Relaxed point defects in Ba2SbBi3O12 (P-31m)

Each is one defect in a periodic cell, named by the atoms that it adds and removes. Nearby atoms may have rearranged, and its site needn't be the most stable one. Unless it was free, the lattice is the bulk crystal's, which may come from another functional.

One O vacancy (Ba8Bi12O47Sb4, charge +1, atomic moments summing to 0.8 μB), relaxed in r2SCAN+rVV10:
71
Lattice="11.046 0 0 5.523 9.5661 0 0 0 11.4581" pbc="T T T"
O 7.099 2.682 1.63
O 12.77 3.002 1.586
O 4.888 4.531 1.644
O 10.418 5.034 1.638
O 7.252 6.555 1.587
O 12.622 6.88 1.623
O 4.516 1.675 1.736
O 9.956 1.973 1.673
O 4.442 7.589 1.663
O 10.039 7.891 1.731
O 7.473 9.565 1.691
Bi 2.713 1.608 2.833
Sb 5.508 3.023 2.813
Bi 11.091 3.397 2.8
Bi 5.57 6.17 2.799
Sb 11.033 6.544 2.808
Bi 8.237 7.956 2.831
Bi 8.356 1.732 3.072
Bi 13.881 7.843 3.058
O 6.316 4.516 3.869
O 11.837 5.053 3.868
O 9.109 0.003 4.049
O 6.471 1.756 4.048
O 3.904 2.944 3.976
O 9.43 6.624 3.973
O 11.997 7.815 4.038
O 3.15 -0.001 4.141
O 12.101 2.052 4.083
O 9.375 3.208 4.08
O 3.852 6.368 4.075
O 6.578 7.516 4.082
Ba 2.715 4.605 5.767
Ba 8.239 4.971 5.769
Ba 5.835 9.564 5.781
Ba 10.805 9.564 5.787
O 2.426 0.001 7.403
O 7.458 0.003 7.4
O 9.948 1.704 7.415
O 1.677 2.774 7.36
O 4.875 4.812 7.43
O 10.403 4.751 7.426
O 7.192 6.791 7.361
O 15.463 7.859 7.41
O 4.582 1.99 7.462
O 7.183 3.12 7.473
O 12.702 6.451 7.469
O 10.091 7.565 7.451
Bi 8.175 1.615 8.573
Bi 11.045 3.095 8.587
Sb 5.53 3.325 8.592
Sb 11.05 6.243 8.587
Bi 5.514 6.472 8.588
Bi 13.693 7.955 8.571
Bi 2.885 1.623 8.679
Bi 8.403 7.944 8.677
O 3.878 3.156 9.729
O 6.194 4.82 9.725
O 11.721 4.752 9.721
O 9.398 6.409 9.726
O 11.967 7.581 9.748
O 1.118 1.766 9.822
O 6.457 1.999 9.76
O 9.366 2.838 9.833
O 14.881 6.731 9.833
O 6.632 7.809 9.817
O 3.599 -0.001 9.862
O 8.62 0 9.895
Ba 5.727 0.002 11.429
Ba 10.941 0.004 11.423
Ba 8.254 4.629 11.449
Ba 13.776 4.932 11.449

One Bi vacancy (Ba8Bi11O48Sb4, charge -5), relaxed in r2SCAN+rVV10:
71
Lattice="11.046 0 0 5.523 9.5661 0 0 0 11.4581" pbc="T T T"
Ba 2.784 4.772 0.154
Ba 8.283 4.989 0.176
Ba 5.77 9.438 0.199
Ba 10.797 9.456 0.218
O 6.922 6.721 1.291
O 2.411 0.175 1.356
O 10.174 7.528 1.544
O 7.579 0.009 1.661
O 9.974 1.833 1.652
O 4.6 1.869 1.741
O 1.73 2.962 1.685
O 7.165 3.055 1.742
O 15.485 7.765 1.665
O 4.835 4.705 1.767
O 10.343 4.858 1.758
O 12.725 6.476 1.786
Bi 2.776 1.435 2.875
Bi 8.243 1.617 2.868
Sb 5.485 3.188 2.871
Bi 11.055 3.255 2.861
Bi 5.703 6.401 2.859
Sb 10.962 6.467 2.891
Bi 13.812 7.928 2.853
O 8.997 0.019 4.043
O 6.44 1.776 3.977
O 3.841 3.013 3.967
O 9.267 3.044 4.045
O 6.204 4.599 4.003
O 11.792 4.896 3.955
O 3.856 6.567 4.028
O 12.111 7.762 4.012
O 12.011 1.881 4.054
O 9.708 6.68 4.292
O 6.608 7.324 4.397
O 3.048 0.231 4.468
Ba 8.264 5.12 5.495
Ba 5.826 9.399 5.506
Ba 10.777 9.387 5.519
Ba 2.783 4.781 5.574
O 7.52 0.004 7.387
O 10.002 1.791 7.396
O 4.569 1.851 7.448
O 12.759 2.992 7.377
O 7.213 6.624 7.409
O 15.483 7.707 7.38
O 7.694 9.563 7.411
O 7.178 3.074 7.457
O 4.83 4.679 7.456
O 10.361 4.881 7.458
O 12.687 6.523 7.458
O 10.079 7.687 7.478
Bi 2.797 1.639 8.585
Bi 8.24 1.617 8.573
Sb 5.541 3.182 8.583
Bi 11.019 3.215 8.585
Bi 5.492 6.332 8.599
Sb 11.059 6.359 8.601
Bi 8.32 7.946 8.616
Bi 13.753 7.978 8.583
O 6.462 1.829 9.714
O 3.892 3.047 9.72
O 6.193 4.688 9.731
O 11.735 4.863 9.732
O 9.423 6.537 9.738
O 11.994 7.709 9.732
O 3.397 0.012 9.801
O 8.959 0.006 9.763
O 12.119 1.861 9.795
O 9.289 3.021 9.783
O 14.819 6.588 9.798
O 6.586 7.696 9.794

One Bi vacancy (Ba8Bi11O48Sb4, charge -3, atomic moments summing to 1.7 μB), loosely relaxed in r2SCAN+rVV10:
71
Lattice="11.046 0 0 5.523 9.5661 0 0 0 11.4581" pbc="T T T"
Ba 10.977 0.171 0.046
Ba 8.439 4.564 0.08
Ba 13.759 4.746 0.063
Ba 10.88 9.495 0.19
O 2.112 0.136 1.306
O 7.221 6.297 1.385
O 9.769 2.223 1.498
O 7.727 0.022 1.616
O 4.597 7.731 1.597
O 6.937 3.008 1.721
O 12.708 3.038 1.719
O 4.448 1.782 1.78
O 12.839 6.57 1.85
O 4.623 4.657 1.877
O 10.43 5.136 1.853
O 10.43 8.077 2.306
Bi 5.775 6.28 2.723
Bi 2.591 1.342 2.823
Bi 8.172 1.715 2.842
Sb 5.318 3.11 2.934
Bi 10.998 3.352 2.869
Bi 14.012 8.023 2.869
Sb 11.234 6.512 3.08
O 11.797 1.783 3.931
O 9.111 0.176 3.954
O 6.393 1.743 3.987
O 9.171 3.194 3.977
O 3.711 2.826 4.061
O 6.058 4.565 4.065
O 11.767 4.883 4.127
O 4.21 6.822 4.107
O 6.855 7.26 4.313
O 12.483 7.61 4.262
O 2.778 0.034 4.404
O 9.828 6.848 4.389
Ba 10.667 9.346 5.446
Ba 2.97 4.931 5.585
Ba 8.217 5.084 5.569
Ba 5.774 9.338 5.551
O 10.022 1.746 7.248
O 1.777 3.039 7.301
O 15.42 7.593 7.336
O 13.006 9.489 7.287
O 2.211 0.003 7.393
O 4.633 1.86 7.407
O 7.215 3.081 7.4
O 7.193 6.668 7.443
O 4.893 4.692 7.465
O 10.261 4.865 7.454
O 12.613 6.426 7.475
O 10.028 7.661 7.508
Bi 8.248 1.542 8.419
Bi 11.044 3.175 8.448
Bi 2.858 1.66 8.525
Bi 13.693 7.902 8.528
Sb 5.594 3.19 8.569
Sb 10.978 6.323 8.628
Bi 5.494 6.344 8.655
Bi 8.292 7.981 8.686
O 6.533 1.822 9.665
O 1.114 1.872 9.694
O 9.371 2.819 9.686
O 3.941 3.048 9.699
O 6.254 4.687 9.737
O 11.618 4.797 9.732
O 11.967 7.655 9.749
O 14.426 9.512 9.659
O 3.473 0.055 9.786
O 9.37 6.542 9.815
O 14.787 6.57 9.799
O 6.498 7.825 9.799

One Bi vacancy (Ba8Bi11O48Sb4, charge -1, atomic moments summing to 3.3 μB), loosely relaxed in r2SCAN+rVV10:
71
Lattice="11.046 0 0 5.523 9.5661 0 0 0 11.4581" pbc="T T T"
Ba 2.723 4.694 0.047
Ba 8.352 4.788 0.053
Ba 10.955 9.531 0.093
O 2.226 0.115 1.439
O 7.231 6.754 1.479
O 7.671 0.025 1.638
O 9.946 1.911 1.643
O 10.532 4.854 1.61
O 10.033 7.605 1.628
O 1.748 2.799 1.687
O 7.122 3.045 1.735
O 4.866 4.735 1.746
O 12.772 6.598 1.67
O 4.545 7.766 1.674
O 4.541 1.834 1.807
Sb 11.076 6.433 2.738
Bi 5.689 6.393 2.835
Bi 8.241 1.654 2.879
Sb 5.488 3.205 2.884
Bi 11.069 3.247 2.858
Bi 13.86 7.987 2.862
Bi 2.79 1.469 3.015
O 11.746 4.956 3.942
O 12.057 7.746 3.925
O 6.467 1.864 4.024
O 3.877 3.024 4.045
O 9.305 3.066 4.038
O 6.199 4.69 4.01
O 8.954 0.052 4.072
O 12.061 1.947 4.142
O 9.6 6.416 4.068
O 3.962 6.684 4.088
O 6.749 7.499 4.316
O 8.555 9.52 4.315
Ba 10.862 9.485 5.624
Ba 8.219 4.842 5.722
Ba 13.826 4.83 5.686
Ba 5.659 9.541 5.678
O 2.158 0.004 7.415
O 9.978 1.817 7.37
O 1.72 2.972 7.366
O 10.338 4.867 7.446
O 12.634 6.525 7.437
O 7.182 6.636 7.404
O 15.455 7.676 7.375
O 13.067 9.551 7.362
O 4.581 1.85 7.461
O 7.166 3.044 7.465
O 4.851 4.674 7.468
O 10.035 7.683 7.458
Bi 2.81 1.628 8.593
Bi 8.234 1.589 8.563
Sb 5.538 3.182 8.609
Bi 11.035 3.216 8.567
Bi 5.482 6.331 8.627
Sb 11.012 6.363 8.591
Bi 13.725 7.938 8.572
Bi 8.291 7.953 8.633
O 6.484 1.836 9.737
O 3.904 3.02 9.747
O 11.693 4.869 9.723
O 9.386 6.527 9.739
O 11.963 7.706 9.722
O 3.397 0.009 9.828
O 1.091 1.892 9.803
O 9.333 2.926 9.794
O 6.2 4.685 9.753
O 14.799 6.581 9.815
O 6.556 7.71 9.829
O 14.412 9.541 9.767
Ba 11.004 0.04 11.456

One Bi vacancy (Ba8Bi11O48Sb4, charge -4, atomic moments summing to 0.8 μB), loosely relaxed in r2SCAN+rVV10:
71
Lattice="11.046 0 0 5.523 9.5661 0 0 0 11.4581" pbc="T T T"
Ba 10.912 0.156 0.088
Ba 8.4 4.546 0.087
Ba 2.753 4.709 0.1
Ba 5.541 0.046 0.173
O 7.225 6.258 1.354
O 9.797 2.204 1.546
O 1.805 0.123 1.612
O 6.929 2.849 1.605
O 4.63 7.688 1.617
O 13.374 9.557 1.564
O 4.34 1.806 1.703
O 12.668 3.067 1.758
O 4.719 4.676 1.802
O 10.386 5.129 1.825
O 12.843 6.554 1.794
O 10.409 8.072 2.086
Bi 8.182 1.665 2.844
Sb 5.325 3.095 2.83
Bi 5.864 6.286 2.805
Bi 2.568 1.406 2.931
Bi 10.968 3.392 2.91
Bi 14.03 7.97 2.852
Sb 11.188 6.584 2.954
O 6.344 1.652 3.885
O 9.125 0.138 3.964
O 3.733 2.952 3.987
O 9.114 3.191 3.98
O 6.148 4.442 3.982
O 11.828 1.965 4.114
O 11.715 4.996 4.098
O 4.097 6.697 4.074
O 12.4 7.701 4.158
O 9.814 6.825 4.362
O 6.847 7.142 4.363
O 2.915 0.26 4.564
Ba 8.14 5.111 5.549
Ba 5.894 9.242 5.458
Ba 10.722 9.375 5.493
Ba 2.909 4.887 5.568
O 10.065 1.712 7.274
O 1.802 3.029 7.336
O 15.424 7.63 7.349
O 13.001 9.501 7.295
O 4.64 1.858 7.418
O 7.23 3.079 7.378
O 4.898 4.706 7.445
O 10.268 4.844 7.455
O 12.59 6.445 7.452
O 7.201 6.68 7.488
O 10.003 7.659 7.527
O 7.704 9.561 7.469
Bi 8.273 1.548 8.405
Sb 5.607 3.206 8.544
Bi 11.068 3.168 8.466
Bi 13.683 7.898 8.523
Bi 2.875 1.646 8.56
Sb 10.968 6.314 8.625
Bi 5.482 6.36 8.657
Bi 8.291 7.978 8.751
O 1.14 1.883 9.74
O 6.563 1.86 9.652
O 9.387 2.813 9.689
O 3.969 3.053 9.696
O 6.261 4.698 9.712
O 11.646 4.804 9.726
O 11.947 7.665 9.729
O 14.383 9.51 9.669
O 3.509 0.052 9.84
O 9.363 6.499 9.819
O 14.762 6.551 9.785
O 6.484 7.821 9.837

One Bi vacancy (Ba8Bi11O48Sb4, charge -2, atomic moments summing to 2.5 μB), loosely relaxed in r2SCAN+rVV10:
71
Lattice="11.046 0 0 5.523 9.5661 0 0 0 11.4581" pbc="T T T"
Ba 13.709 4.673 0.049
Ba 5.541 0.049 0.117
Ba 8.405 4.581 0.063
O 7.304 6.416 1.408
O 9.788 2.149 1.547
O 7.787 0 1.612
O 1.917 0.056 1.586
O 6.937 2.896 1.644
O 4.624 7.751 1.586
O 1.619 2.802 1.677
O 4.364 1.763 1.809
O 4.689 4.638 1.779
O 10.498 5.064 1.762
O 12.868 6.562 1.795
O 10.436 8.02 2.109
Bi 5.796 6.281 2.664
Bi 8.171 1.676 2.869
Sb 5.362 3.12 2.879
Bi 10.979 3.322 2.874
Bi 14.033 7.992 2.863
Bi 2.633 1.456 3.044
Sb 11.234 6.498 2.98
O 6.185 4.565 3.944
O 9.094 0.141 3.994
O 6.361 1.722 3.959
O 9.16 3.182 3.982
O 11.805 4.881 4.037
O 11.863 1.911 4.105
O 3.77 2.984 4.065
O 4.229 6.751 4.069
O 9.803 6.839 4.246
O 12.458 7.598 4.193
O 6.808 7.292 4.303
O 2.856 0.036 4.428
Ba 10.742 9.295 5.496
Ba 2.9 4.986 5.642
Ba 8.246 5.128 5.577
Ba 5.761 9.364 5.603
O 10.059 1.723 7.297
O 1.795 3.039 7.345
O 15.378 7.611 7.342
O 13.011 9.506 7.3
O 2.182 0.028 7.443
O 4.648 1.849 7.426
O 7.239 3.092 7.39
O 4.894 4.7 7.443
O 7.145 6.723 7.43
O 10.259 4.839 7.462
O 12.551 6.466 7.458
O 9.966 7.646 7.503
Bi 8.259 1.557 8.422
Sb 5.61 3.209 8.548
Bi 11.066 3.178 8.487
Bi 13.655 7.897 8.54
Bi 2.883 1.66 8.565
Sb 10.934 6.324 8.629
Bi 5.46 6.357 8.65
Bi 8.256 7.992 8.717
O 6.559 1.867 9.67
O 9.4 2.787 9.726
O 3.978 3.057 9.71
O 6.26 4.712 9.713
O 11.609 4.822 9.741
O 11.914 7.674 9.738
O 14.354 9.509 9.694
O 3.461 0.047 9.849
O 1.158 1.915 9.767
O 9.319 6.514 9.8
O 14.741 6.544 9.793
O 6.454 7.834 9.816
Ba 10.849 0.196 11.434

One Sb vacancy (Ba8Bi12O48Sb3, charge -5), loosely relaxed in r2SCAN+rVV10:
71
Lattice="11.046 0 0 5.523 9.5661 0 0 0 11.4581" pbc="T T T"
Ba 5.534 0.172 0.097
Ba 2.919 4.63 0.087
Ba 8.084 4.773 0.087
Ba 5.564 9.551 0.154
O 4.364 2.114 1.544
O 7.079 2.735 1.547
O 5.182 4.777 1.545
O 2.096 0.083 1.741
O 12.572 3.061 1.654
O 9.894 4.652 1.713
O 13.073 6.224 1.704
O 7.417 6.739 1.669
O 10.166 8.155 1.738
O 13.126 9.348 1.654
O 9.985 1.697 1.773
O 4.543 7.766 1.751
Bi 8.196 1.415 2.836
Bi 2.678 1.768 2.849
Sb 5.54 3.211 2.757
Bi 10.835 3.394 2.936
Bi 5.713 6.416 2.853
Bi 13.705 7.665 2.926
Bi 8.591 8.059 2.957
O 6.292 1.713 3.835
O 3.858 3.302 3.827
O 6.45 4.624 3.837
O 3.403 0.318 4.129
O 12.05 1.962 4.086
O 9.118 2.727 4.143
O 4.098 6.509 4.135
O 6.7 7.818 4.054
O 14.351 9.421 4.077
O 12.534 7.339 4.544
O 11.138 4.575 4.55
O 9.405 7.196 4.597
Ba 10.998 0.034 5.516
Ba 8.645 4.952 5.479
Ba 13.453 4.984 5.472
Ba 11.068 9.163 5.476
O 4.587 1.77 7.331
O 7.198 3.076 7.344
O 4.766 4.677 7.336
O 7.617 0.003 7.369
O 10.038 1.87 7.388
O 12.767 2.997 7.37
O 7.261 6.544 7.365
O 15.484 7.766 7.38
O 7.605 9.502 7.371
O 10.381 4.919 7.587
O 12.667 6.54 7.582
O 10.12 7.712 7.584
Sb 5.516 3.169 8.409
Bi 2.812 1.573 8.484
Bi 8.267 1.66 8.513
Bi 5.483 6.309 8.49
Bi 11.086 3.243 8.641
Bi 8.298 7.906 8.61
Bi 13.768 7.99 8.635
Sb 11.058 6.391 8.754
O 6.486 1.886 9.607
O 3.923 2.964 9.605
O 6.132 4.649 9.609
O 8.921 0.062 9.784
O 1.122 1.836 9.781
O 9.326 2.988 9.79
O 11.773 4.872 9.828
O 9.384 6.528 9.821
O 3.814 6.589 9.778
O 6.555 7.648 9.776
O 12.014 7.77 9.825
O 8.925 9.557 9.774

One Sb vacancy (Ba8Bi12O48Sb3, charge -4, atomic moments summing to 0.8 μB), relaxed in r2SCAN+rVV10:
71
Lattice="11.046 0 0 5.523 9.5661 0 0 0 11.4581" pbc="T T T"
Ba 2.902 4.609 0.049
Ba 0.049 0.018 0.116
Ba 5.545 0.17 0.06
Ba 8.1 4.772 0.064
O 4.365 2.091 1.548
O 7.093 2.745 1.57
O 12.56 3.046 1.649
O 5.149 4.782 1.557
O 13.161 9.367 1.632
O 13.02 6.201 1.719
O 7.43 6.731 1.685
O 2.051 0.062 1.788
O 9.856 4.659 1.777
O 4.584 7.785 1.755
O 10.209 8.229 1.802
O 9.995 1.652 1.85
Sb 5.53 3.206 2.746
Bi 2.668 1.76 2.847
Bi 13.737 7.667 2.829
Bi 8.185 1.421 2.873
Bi 5.723 6.4 2.862
Bi 10.842 3.402 2.958
Bi 8.607 8.059 2.972
O 6.287 1.721 3.845
O 3.861 3.28 3.827
O 6.421 4.613 3.851
O 12.063 2.022 4.118
O 4.053 6.54 4.113
O 6.747 7.72 4.118
O 14.167 9.331 4.144
O 3.333 0.324 4.173
O 9.155 2.684 4.208
O 11.205 4.658 4.533
O 12.435 7.283 4.503
O 9.48 7.227 4.61
Ba 11.002 0.031 5.495
Ba 13.55 4.881 5.52
Ba 8.617 4.975 5.478
Ba 11.013 9.282 5.522
O 7.61 0.007 7.347
O 4.59 1.78 7.324
O 7.201 3.083 7.329
O 4.771 4.678 7.331
O 10.051 1.859 7.374
O 1.732 2.987 7.359
O 7.259 6.544 7.354
O 15.485 7.763 7.356
O 7.613 9.504 7.358
O 12.679 6.543 7.549
O 10.383 4.915 7.561
O 10.122 7.726 7.57
Sb 5.526 3.176 8.407
Bi 2.813 1.569 8.484
Bi 8.275 1.659 8.491
Bi 5.485 6.32 8.485
Bi 11.087 3.245 8.623
Bi 8.301 7.904 8.602
Bi 13.771 7.993 8.614
Sb 11.065 6.393 8.722
O 6.501 1.895 9.598
O 3.931 2.961 9.599
O 6.133 4.66 9.606
O 8.919 0.062 9.766
O 1.13 1.856 9.78
O 9.334 2.983 9.776
O 11.779 4.877 9.802
O 9.394 6.523 9.801
O 3.814 6.595 9.769
O 6.559 7.656 9.77
O 12.018 7.766 9.802
O 8.922 9.555 9.773

One interstitial Ba atom (Ba9Bi12O48Sb4, charge +2), relaxed in r2SCAN+rVV10:
73
Lattice="11.046 0 0 5.523 9.5661 0 0 0 11.4581" pbc="T T T"
Ba 8.093 1.71 -0.001
Ba 2.824 4.691 0.001
Ba 5.954 9.339 0.005
Ba 10.605 9.298 0.017
O 1.734 2.797 1.599
O 7.065 6.915 1.58
O 9.928 7.354 1.609
O 8.085 9.558 1.564
O 10.329 4.612 1.732
O 4.974 4.769 1.696
O 12.605 6.435 1.68
O 15.359 7.818 1.67
O 4.78 1.943 1.75
O 7.371 0.067 1.867
O 9.944 1.557 1.883
O 7.375 3.15 2.009
Sb 10.979 6.168 2.821
Bi 13.609 7.891 2.85
Bi 2.978 1.618 2.857
Bi 11.118 3.022 2.891
Sb 5.606 3.334 2.932
Bi 5.458 6.465 2.874
Bi 8.351 7.942 2.934
Bi 8.224 1.56 3.243
O 11.845 7.565 3.947
O 3.913 3.137 3.963
O 11.7 4.735 3.99
O 9.344 6.407 3.966
O 1.235 1.708 4.055
O 6.194 4.867 4.05
O 14.786 6.624 4.064
O 6.583 7.821 4.071
O 9.12 9.54 4.059
O 6.461 2.048 4.225
O 9.545 2.738 4.317
O 14.145 9.391 4.289
Ba 10.95 0.006 5.731
Ba 8.362 4.715 5.73
Ba 13.796 4.816 5.734
Ba 11.178 9.506 5.738
O 13.493 9.459 7.147
O 10.031 2.141 7.179
O 7.006 2.89 7.215
O 4.42 1.73 7.409
O 12.735 3.054 7.406
O 7.325 6.468 7.412
O 4.639 7.587 7.425
O 7.531 9.532 7.396
O 4.805 4.574 7.485
O 10.397 5.089 7.51
O 12.77 6.631 7.478
O 10.139 7.839 7.493
Bi 8.318 1.628 8.215
Sb 5.47 3.005 8.514
Bi 8.314 7.939 8.531
Bi 2.659 1.613 8.578
Bi 11.026 3.405 8.598
Bi 5.605 6.143 8.629
Sb 11.165 6.546 8.638
Bi 13.978 7.958 8.601
O 6.506 1.568 9.441
O 9.157 0.142 9.6
O 9.163 3.126 9.581
O 6.272 4.419 9.697
O 12.192 7.885 9.732
O 11.988 1.966 9.807
O 3.914 2.854 9.755
O 11.734 5.01 9.789
O 9.615 6.868 9.85
O 3.932 6.587 9.869
O 6.782 7.354 9.907
O 8.563 9.561 9.887
Ba 8.313 5.298 11.446

One interstitial Bi atom (Ba8Bi13O48Sb4, charge +5), loosely relaxed in r2SCAN+rVV10:
73
Lattice="11.046 0 0 5.523 9.5661 0 0 0 11.4581" pbc="T T T"
Ba 0.119 0.016 0.002
Bi 5.551 3.181 0
Ba 8.773 5.062 0.003
Ba 10.942 9.02 0.015
O 4.742 1.885 1.54
O 7.076 3.157 1.538
O 4.806 4.543 1.516
O 7.52 0.075 1.623
O 10.015 1.892 1.569
O 1.803 2.834 1.616
O 7.188 6.527 1.616
O 15.41 7.749 1.564
O 7.864 9.422 1.56
O 10.691 4.795 1.689
O 12.576 6.701 1.69
O 9.969 7.367 1.693
Bi 2.791 1.461 2.81
Bi 8.336 1.606 2.762
Bi 5.47 6.447 2.759
Bi 13.713 7.999 2.839
Bi 11.14 3.153 2.883
Bi 8.336 7.825 2.901
Sb 5.521 3.205 2.973
Sb 11.08 6.294 2.97
O 6.613 1.955 3.949
O 3.882 2.882 3.939
O 6.063 4.78 3.936
O 14.809 6.551 3.944
O 8.873 0.019 4.029
O 1.095 1.705 4.026
O 9.321 3.009 3.96
O 6.572 7.719 4.024
O 9.111 9.493 3.977
O 11.787 4.793 4.058
O 9.42 6.433 4.064
O 12.006 7.673 4.054
Ba 5.622 0.017 5.729
Ba 8.227 4.706 5.735
Ba 2.826 4.81 5.741
Ba 16.499 9.516 5.736
O 2.029 0.05 7.446
O 10.315 4.914 7.403
O 12.686 6.527 7.422
O 4.488 7.642 7.438
O 10.08 7.784 7.405
O 9.985 1.809 7.451
O 4.439 1.869 7.53
O 7.173 2.804 7.521
O 12.786 3.098 7.499
O 5.009 4.702 7.512
O 7.296 6.519 7.49
O 13.118 9.511 7.524
Sb 5.543 3.128 8.488
Sb 11.026 6.42 8.497
Bi 10.957 3.28 8.579
Bi 13.823 7.846 8.636
Bi 8.328 8.025 8.57
Bi 8.334 1.482 8.717
Bi 2.664 1.639 8.666
Bi 5.589 6.367 8.691
O 9.242 2.956 9.846
O 11.395 4.922 9.779
O 3.865 6.445 9.847
O 9.532 6.83 9.773
O 12.124 7.515 9.777
O 3.353 0.096 9.858
O 6.353 1.843 9.946
O 12.093 2.057 9.915
O 4.018 3.117 9.927
O 6.288 4.504 9.913
O 6.689 7.653 9.896
O 14.448 9.445 9.911
Ba 13.318 4.938 11.451

One interstitial Sb atom (Ba8Bi12O48Sb5, charge +5), relaxed in r2SCAN+rVV10:
73
Lattice="11.046 0 0 5.523 9.5661 0 0 0 11.4581" pbc="T T T"
Ba 0.176 0.019 0
Sb 5.561 3.172 0.012
Ba 13.333 4.885 0
Ba 8.749 5.089 0.002
Ba 10.882 9.043 0.015
O 4.75 1.937 1.408
O 7.047 3.133 1.405
O 4.862 4.521 1.374
O 15.412 7.76 1.546
O 7.496 0.033 1.592
O 10.012 1.86 1.553
O 1.759 2.8 1.6
O 7.213 6.572 1.615
O 7.915 9.415 1.561
O 10.651 4.775 1.711
O 12.586 6.637 1.712
O 9.989 7.368 1.727
Bi 8.311 1.58 2.704
Bi 5.489 6.473 2.736
Bi 2.787 1.468 2.802
Bi 13.707 7.976 2.822
Bi 11.114 3.127 2.887
Sb 5.522 3.221 2.873
Bi 8.361 7.835 2.938
Sb 11.078 6.264 2.989
O 6.579 1.952 3.861
O 3.881 2.933 3.85
O 9.28 2.975 3.935
O 6.092 4.776 3.851
O 3.784 6.541 3.924
O 8.838 0.012 4.004
O 1.092 1.687 4.023
O 6.571 7.742 4.023
O 9.131 9.524 3.989
O 11.775 4.756 4.076
O 9.42 6.422 4.093
O 12.016 7.642 4.063
Ba 5.671 0.026 5.726
Ba 8.215 4.669 5.739
Ba 2.836 4.827 5.742
Ba 16.448 9.523 5.738
O 10.338 4.94 7.367
O 12.689 6.591 7.379
O 10.045 7.801 7.363
O 1.985 0.036 7.452
O 7.66 0.001 7.518
O 9.991 1.857 7.455
O 12.823 3.086 7.492
O 7.259 6.458 7.519
O 4.504 7.626 7.462
O 4.475 1.817 7.644
O 7.163 2.834 7.618
O 4.952 4.655 7.626
Sb 11.031 6.462 8.455
Bi 8.297 7.993 8.545
Sb 5.539 3.105 8.611
Bi 10.99 3.324 8.561
Bi 13.827 7.88 8.632
Bi 2.648 1.608 8.676
Bi 5.558 6.338 8.746
Bi 8.369 1.519 8.76
O 11.47 4.977 9.723
O 9.53 6.817 9.734
O 12.084 7.62 9.714
O 3.275 0.051 9.875
O 12.103 2.1 9.924
O 9.291 3.008 9.853
O 3.818 6.468 9.871
O 6.693 7.61 9.922
O 14.487 9.465 9.919
O 6.374 1.889 10.1
O 4.071 3.067 10.092
O 6.244 4.475 10.066

One interstitial Sb atom (Ba8Bi12O48Sb5, charge +4, atomic moments summing to 0.8 μB), loosely relaxed in r2SCAN+rVV10:
73
Lattice="11.046 0 0 5.523 9.5661 0 0 0 11.4581" pbc="T T T"
Ba 0.184 0.038 0.003
Sb 5.567 3.176 0.008
Ba 8.758 5.077 0.002
Ba 10.872 9.053 0.018
O 4.726 1.95 1.445
O 7.053 3.124 1.442
O 4.868 4.547 1.411
O 15.413 7.779 1.545
O 7.483 0.034 1.602
O 10.009 1.864 1.562
O 1.75 2.788 1.601
O 7.222 6.561 1.612
O 7.923 9.404 1.56
O 10.651 4.769 1.715
O 12.604 6.619 1.718
O 10.002 7.367 1.724
Bi 8.299 1.599 2.716
Bi 5.479 6.46 2.723
Bi 2.807 1.462 2.809
Bi 13.707 7.985 2.821
Bi 11.121 3.119 2.897
Sb 5.513 3.229 2.901
Bi 8.362 7.825 2.934
Sb 11.085 6.258 2.984
O 6.568 1.959 3.894
O 3.876 2.946 3.885
O 6.088 4.782 3.881
O 14.828 6.572 3.94
O 8.825 0.022 4.013
O 1.101 1.675 4.026
O 9.306 2.967 3.964
O 6.567 7.732 4.011
O 9.122 9.494 4.009
O 11.793 4.758 4.072
O 9.422 6.399 4.08
O 12.006 7.648 4.054
Ba 5.674 0.024 5.725
Ba 8.209 4.674 5.737
Ba 2.845 4.839 5.742
Ba 16.45 9.512 5.736
O 10.312 4.949 7.381
O 12.68 6.573 7.395
O 10.053 7.815 7.379
O 1.989 0.059 7.453
O 9.985 1.846 7.454
O 12.802 3.101 7.476
O 7.267 6.491 7.497
O 4.495 7.609 7.453
O 13.188 9.541 7.509
O 4.49 1.815 7.601
O 7.175 2.83 7.584
O 4.964 4.649 7.584
Sb 11.021 6.464 8.469
Bi 8.292 8.013 8.548
Sb 5.549 3.101 8.574
Bi 10.982 3.322 8.556
Bi 13.827 7.867 8.639
Bi 2.667 1.639 8.674
Bi 5.565 6.328 8.735
Bi 8.358 1.507 8.759
O 11.459 4.977 9.731
O 9.516 6.819 9.74
O 12.077 7.622 9.723
O 3.275 0.058 9.877
O 12.101 2.114 9.921
O 9.292 3.001 9.851
O 3.809 6.444 9.861
O 6.68 7.63 9.91
O 14.503 9.45 9.915
O 4.069 3.051 10.045
O 6.242 4.487 10.023
O 6.394 1.885 10.059
Ba 13.329 4.865 11.455
